Relaxed surfaces of CuGe6Ga3Ni2Y6Lu6 (P21/m)

Miller indices refer to the conventional cell with roughly a = 8.2 Å, b = 11.9 Å, c = 10.5 Å, beta = 90.2°. A slab's termination, or an adsorbate's site, needn't be the most stable one. Unless it was free, the lattice is the bulk crystal's, which may come from another functional.

A (001) slab with N added as an adsorbate (Cu2Ga6Ge12Lu12NNi4Y12), relaxed in RPBE with the first 24 atoms held:
49
Lattice="8.3028 0 0 0 12.2332 0 0 0 23.6853" pbc="T T F"
Y 1.049 1.065 6.535
Y 5.234 1.055 6.532
Y 1.049 5.051 6.535
Y 5.234 5.062 6.532
Y 1.128 9.175 6.521
Y 5.158 9.175 6.54
Ge 3.145 3.058 7.003
Ge 3.148 7.092 7.054
Ga 7.293 7.172 7.117
Ga 7.293 11.178 7.117
Ge 3.148 11.258 7.054
Cu 7.292 3.058 7.316
Ni 3.116 1.012 8.66
Ni 3.116 5.104 8.66
Ge 7.296 1.029 8.803
Ge 7.296 5.087 8.803
Ga 7.306 9.175 8.806
Ge 3.136 9.175 8.862
Lu 1.291 3.058 9.394
Lu 4.988 3.058 9.362
Lu 1.157 7.063 9.423
Lu 1.157 11.287 9.423
Lu 5.121 7.047 9.524
Lu 5.121 11.303 9.524
Lu 3.176 0.922 11.649
Lu 7.145 0.984 11.736
Lu 7.145 5.13 11.737
Lu 3.175 5.192 11.65
Lu 7.054 9.173 11.787
Lu 3.315 9.173 11.922
Ge 5.153 3.057 12.299
Ga 1.005 3.057 12.37
Ge 0.953 7.092 12.367
Ge 0.953 11.255 12.367
Ni 5.221 7.116 12.516
Ni 5.221 11.232 12.515
Cu 0.925 9.174 13.831
Ge 5.149 1.003 14.069
Ga 0.978 1.076 14.063
Ga 0.978 5.037 14.063
Ge 5.149 5.112 14.07
N 3.008 9.173 14.165
Ge 5.267 9.173 14.191
Y 3.13 3.057 14.622
Y 7.22 7.116 14.648
Y 7.219 11.232 14.647
Y 7.157 3.056 14.655
Y 3.07 7.104 14.711
Y 3.071 11.243 14.711

A (001) slab with N added as an adsorbate (Cu2Ga6Ge12Lu12NNi4Y12), relaxed in RPBE with the first 24 atoms held:
49
Lattice="8.3028 0 0 0 12.2332 0 0 0 23.6853" pbc="T T F"
Y 1.049 1.065 6.535
Y 5.234 1.055 6.532
Y 1.049 5.051 6.535
Y 5.234 5.062 6.532
Y 1.128 9.175 6.521
Y 5.158 9.175 6.54
Ge 3.145 3.058 7.003
Ge 3.148 7.092 7.054
Ga 7.293 7.172 7.117
Ga 7.293 11.178 7.117
Ge 3.148 11.258 7.054
Cu 7.292 3.058 7.316
Ni 3.116 1.012 8.66
Ni 3.116 5.104 8.66
Ge 7.296 1.029 8.803
Ge 7.296 5.087 8.803
Ga 7.306 9.175 8.806
Ge 3.136 9.175 8.862
Lu 1.291 3.058 9.394
Lu 4.988 3.058 9.362
Lu 1.157 7.063 9.423
Lu 1.157 11.287 9.423
Lu 5.121 7.047 9.524
Lu 5.121 11.303 9.524
Lu 3.193 0.941 11.657
Lu 3.193 5.175 11.657
Lu 7.166 0.898 11.789
Lu 7.166 5.219 11.789
Lu 3.288 9.175 11.768
Lu 6.994 9.175 11.786
Ge 5.195 3.058 12.321
Ga 0.98 3.058 12.402
Ge 1.051 7.137 12.389
Ge 1.051 11.213 12.389
Ni 5.193 7.13 12.496
Ni 5.193 11.22 12.496
Cu 1.126 9.175 13.793
Ga 1.038 1.046 14.1
Ge 5.205 0.969 14.1
Ga 1.038 5.071 14.1
Ge 5.205 5.148 14.1
Ge 5.09 9.175 14.113
Y 3.174 3.058 14.635
Y 3.122 7.126 14.621
Y 3.122 11.224 14.621
Y 7.198 3.058 14.675
Y 7.339 7.334 14.86
Y 7.339 11.016 14.86
N 0.005 9.175 15.376
